Relaxed crystal structures

V3Cu4 (I4/mmm), relaxed in r2SCAN:
{"group": "I4/mmm", "cell": {"a": 3.016, "c": 19.217}, "sites": [["V", "2a", 0, 0, 0], ["V", "4e", 0, 0, 0.4269], ["Cu", "4e", 0, 0, 0.1498], ["Cu", "4e", 0, 0, 0.2834]]}

LiV3Cu3 (Cmmm), relaxed in r2SCAN:
{"group": "Cmmm", "cell": {"a": 4.26, "b": 19.504, "c": 4.273}, "sites": [["V", "2a", 0, 0, 0], ["V", "2c", 0.5, 0, 0.5], ["V", "4i", 0, 0.4256, 0], ["V", "4j", 0, 0.0706, 0.5], ["Cu", "4i", 0, 0.1497, 0], ["Cu", "4j", 0, 0.3544, 0.5], ["Cu", "4i", 0, 0.2855, 0], ["Li", "4j", 0, 0.2181, 0.5]]}

LiV6Cu7 (C2/m), relaxed in r2SCAN:
{"group": "C2/m", "cell": {"a": 8.522, "b": 8.528, "c": 9.907, "beta": 102.26}, "sites": [["V", "4i", 0.2511, 0, 0.0005], ["V", "4g", 0, 0.2509, 0], ["V", "4i", 0.0348, 0, 0.1429], ["V", "4i", 0.5356, 0, 0.1444], ["V", "8j", 0.2868, 0.2504, 0.1478], ["Cu", "4i", 0.3231, 0, 0.2964], ["Cu", "4i", 0.8216, 0, 0.2961], ["Cu", "8j", 0.0746, 0.2501, 0.2996], ["Li", "4i", 0.1121, 0, 0.4382], ["Cu", "4i", 0.605, 0, 0.4317], ["Cu", "8j", 0.3577, 0.2469, 0.4319]]}

MgV6Cu7 (C2/m), relaxed in r2SCAN:
{"group": "C2/m", "cell": {"a": 8.58, "b": 8.558, "c": 10.109, "beta": 102.34}, "sites": [["V", "4i", 0.2511, 0, -0.0004], ["V", "4g", 0, 0.2513, 0], ["V", "4i", 0.0332, 0, 0.1389], ["V", "4i", 0.5371, 0, 0.1397], ["V", "8j", 0.2864, 0.2518, 0.1442], ["Cu", "4i", 0.3283, 0, 0.2846], ["Cu", "4i", 0.8168, 0, 0.2953], ["Cu", "8j", 0.0745, 0.2578, 0.2937], ["Mg", "4i", 0.122, 0, 0.4309], ["Cu", "4i", 0.5953, 0, 0.4268], ["Cu", "8j", 0.3589, 0.2406, 0.4284]]}

V5Cu4 (I4/mmm), relaxed in r2SCAN:
{"group": "I4/mmm", "cell": {"a": 3.015, "c": 25.232}, "sites": [["V", "2a", 0, 0, 0], ["V", "4e", 0, 0, 0.441], ["V", "4e", 0, 0, 0.1152], ["Cu", "4e", 0, 0, 0.3264], ["Cu", "4e", 0, 0, 0.2246]]}

MgV10Cu7 (C2/m), relaxed in r2SCAN:
{"group": "C2/m", "cell": {"a": 8.561, "b": 8.542, "c": 13.063, "beta": 99.52}, "sites": [["V", "2a", 0, 0, 0], ["V", "2b", 0, 0.5, 0], ["V", "4e", 0.25, 0.25, 0], ["V", "4i", 0.2797, 0, 0.1149], ["V", "4i", 0.7783, 0, 0.1149], ["V", "8j", 0.0292, 0.2507, 0.1155], ["V", "4i", 0.0547, 0, 0.2228], ["V", "4i", 0.5577, 0, 0.2227], ["V", "8j", 0.3072, 0.2514, 0.2271], ["Cu", "4i", 0.3412, 0, 0.335], ["Cu", "4i", 0.8287, 0, 0.3427], ["Cu", "8j", 0.0865, 0.2581, 0.3417], ["Mg", "4i", 0.1256, 0, 0.4469], ["Cu", "4i", 0.5999, 0, 0.444], ["Cu", "8j", 0.363, 0.241, 0.4449]]}

V6Cu7Al (C2/m), relaxed in r2SCAN:
{"group": "C2/m", "cell": {"a": 8.521, "b": 8.497, "c": 10.07, "beta": 102.4}, "sites": [["V", "4i", 0.2505, 0, -0.0015], ["V", "4g", 0, 0.2511, 0], ["V", "4i", 0.0355, 0, 0.1413], ["V", "4i", 0.5383, 0, 0.1438], ["V", "8j", 0.2856, 0.2506, 0.1439], ["Cu", "4i", 0.3276, 0, 0.2922], ["Cu", "4i", 0.828, 0, 0.3018], ["Cu", "8j", 0.0728, 0.2512, 0.2963], ["Al", "4i", 0.1205, 0, 0.4305], ["Cu", "4i", 0.6028, 0, 0.4292], ["Cu", "8j", 0.3578, 0.2459, 0.432]]}

MgV10Cu7 (Amm2), relaxed in r2SCAN:
{"group": "Amm2", "cell": {"a": 4.268, "b": 4.27, "c": 25.828}, "sites": [["V", "2a", 0, 0, -0.0001], ["V", "2b", 0.5, 0, 0.5], ["V", "2b", 0.5, 0, 0.0576], ["V", "2a", 0, 0, 0.5574], ["V", "2a", 0, 0, 0.1107], ["V", "2b", 0.5, 0, 0.614], ["Cu", "2b", 0.5, 0, 0.1701], ["Cu", "2a", 0, 0, 0.6701], ["Mg", "2a", 0, 0, 0.2263], ["Cu", "2b", 0.5, 0, 0.7254], ["Cu", "2b", 0.5, 0, 0.2813], ["Cu", "2a", 0, 0, 0.7812], ["Cu", "2a", 0, 0, 0.3315], ["Cu", "2b", 0.5, 0, 0.8294], ["V", "2b", 0.5, 0, 0.3875], ["V", "2a", 0, 0, 0.8875], ["V", "2a", 0, 0, 0.4427], ["V", "2b", 0.5, 0, 0.9424]]}

MgV10Cu7 (Amm2), relaxed in r2SCAN:
{"group": "Amm2", "cell": {"a": 3.092, "b": 3.965, "c": 37.535}, "sites": [["Mg", "2a", 0, 0, 0], ["V", "2a", 0, 0, 0.1106], ["V", "2a", 0, 0, 0.2248], ["V", "2a", 0, 0, 0.3397], ["V", "2a", 0, 0, 0.6666], ["V", "2a", 0, 0, 0.7829], ["V", "2b", 0.5, 0, 0.1667], ["V", "2b", 0.5, 0, 0.2829], ["V", "2b", 0.5, 0, 0.6098], ["V", "2b", 0.5, 0, 0.7249], ["V", "2b", 0.5, 0, 0.8392], ["Cu", "2a", 0, 0, 0.4472], ["Cu", "2a", 0, 0, 0.5539], ["Cu", "2a", 0, 0, 0.8937], ["Cu", "2b", 0.5, 0, 0.0562], ["Cu", "2b", 0.5, 0, 0.3953], ["Cu", "2b", 0.5, 0, 0.5006], ["Cu", "2b", 0.5, 0, 0.9442]]}

V5Cu4 (Fmmm), relaxed in r2SCAN:
{"group": "Fmmm", "cell": {"a": 3.089, "b": 3.908, "c": 37.149}, "sites": [["V", "4a", 0, 0, 0], ["V", "8i", 0, 0, 0.1168], ["V", "8i", 0, 0, 0.4405], ["Cu", "8i", 0, 0, 0.2243], ["Cu", "8i", 0, 0, 0.3275]]}
